Relaxed crystal structures

CuGePTe (R3m), relaxed in r2SCAN+rVV10:
{"group": "R3m", "cell": {"a": 3.993, "c": 19.818}, "sites": [["Cu", "3a", 0, 0, 0], ["Ge", "3a", 0, 0, 0.4884], ["P", "3a", 0, 0, 0.1107], ["Te", "3a", 0, 0, 0.6195]]}

AgGeAsSe (R3m), relaxed in r2SCAN+rVV10:
{"group": "R3m", "cell": {"a": 4.011, "c": 20.985}, "sites": [["Ag", "3a", 0, 0, 0], ["Ge", "3a", 0, 0, 0.5005], ["As", "3a", 0, 0, 0.1188], ["Se", "3a", 0, 0, 0.6105]]}

CuSiPSe (R3m), relaxed in r2SCAN+rVV10:
{"group": "R3m", "cell": {"a": 3.746, "c": 18.79}, "sites": [["Cu", "3a", 0, 0, 0], ["Si", "3a", 0, 0, 0.498], ["P", "3a", 0, 0, 0.1164], ["Se", "3a", 0, 0, 0.6172]]}

CuSnPSe (R3m), relaxed in r2SCAN+rVV10:
{"group": "R3m", "cell": {"a": 4.004, "c": 19.616}, "sites": [["Cu", "3a", 0, 0, 0], ["Sn", "3a", 0, 0, 0.5023], ["P", "3a", 0, 0, 0.1132], ["Se", "3a", 0, 0, 0.6319]]}
